Relaxed structures from a DFT study of the gas-phase reaction Mo(cyclo[CH2CHCHCHCHCHCH])(CO)2 + SiH3NHSiH3 → MoH(cyclo[CH2CHCHCHCHCHCH])(N(SiH3)2)(CO)2; second reactant: a molecular model of an imide bridge, surface modeled: silicon nitride

They can include metastable forms and fragments. Learned potentials proposed many of the starting structures.

A free molecule (9 C, 15 H, 1 Mo, 1 N, 2 O and 2 Si atoms, singlet), relaxed in ωB97X-D3(BJ):
30
pbc="F F F"
Mo -0.016 0.422 0.782
C -1.739 -0.461 1.962
H -2.317 0.067 2.723
C -0.545 -1.079 2.429
H -0.339 -0.943 3.492
C 0.493 -1.691 1.674
H 1.422 -1.868 2.225
C 0.523 -1.826 0.294
H 1.483 -2.13 -0.128
C -0.689 -2.027 -0.591
H -1.2 -2.977 -0.351
H -0.339 -2.099 -1.628
C -1.664 -0.873 -0.508
H -2.062 -0.5 -1.454
C -2.263 -0.392 0.628
H -3.094 0.307 0.5
C -0.781 2.298 0.696
O -1.23 3.344 0.782
C 1.781 1.137 1.332
O 2.769 1.593 1.674
H 0.002 1.24 2.256
Si 2.162 -0.011 -1.771
H 3.158 -0.205 -0.677
H 1.936 -1.375 -2.349
H 2.826 0.784 -2.845
N 0.74 0.741 -1.222
Si -0.05 1.857 -2.232
H 0.32 1.658 -3.664
H 0.247 3.281 -1.891
H -1.537 1.729 -2.14

The reactants' complex (9 C, 15 H, 1 Mo, 1 N, 2 O and 2 Si atoms, singlet), relaxed in ωB97X-D3(BJ):
30
pbc="F F F"
Mo 0.126 0.333 0.244
C -1.154 1.896 1.397
H -1.469 2.883 1.049
C -1.988 0.818 1.019
H -2.856 1.082 0.411
C -1.757 -0.582 1.197
H -2.433 -1.241 0.643
C -0.647 -1.145 1.836
H -0.523 -2.221 1.689
C 0.076 -0.527 3.017
H -0.612 -0.325 3.858
H 0.828 -1.24 3.378
C 0.776 0.737 2.569
H 1.812 0.889 2.882
C 0.117 1.842 2.064
H 0.695 2.77 1.998
C 1.408 1.639 -0.617
O 2.13 2.38 -1.104
C 1.504 -1.06 -0.047
O 2.277 -1.902 -0.168
Si 1.251 -0.152 -3.615
H 2.509 -0.151 -2.82
H 1.586 -0.556 -5.008
H 0.742 1.246 -3.632
N 0.07 -1.254 -3.026
H -0.084 -2.076 -3.592
Si -0.805 -1.174 -1.531
H -0.797 -2.567 -0.967
H -0.517 0.602 -1.328
H -2.263 -0.943 -1.797
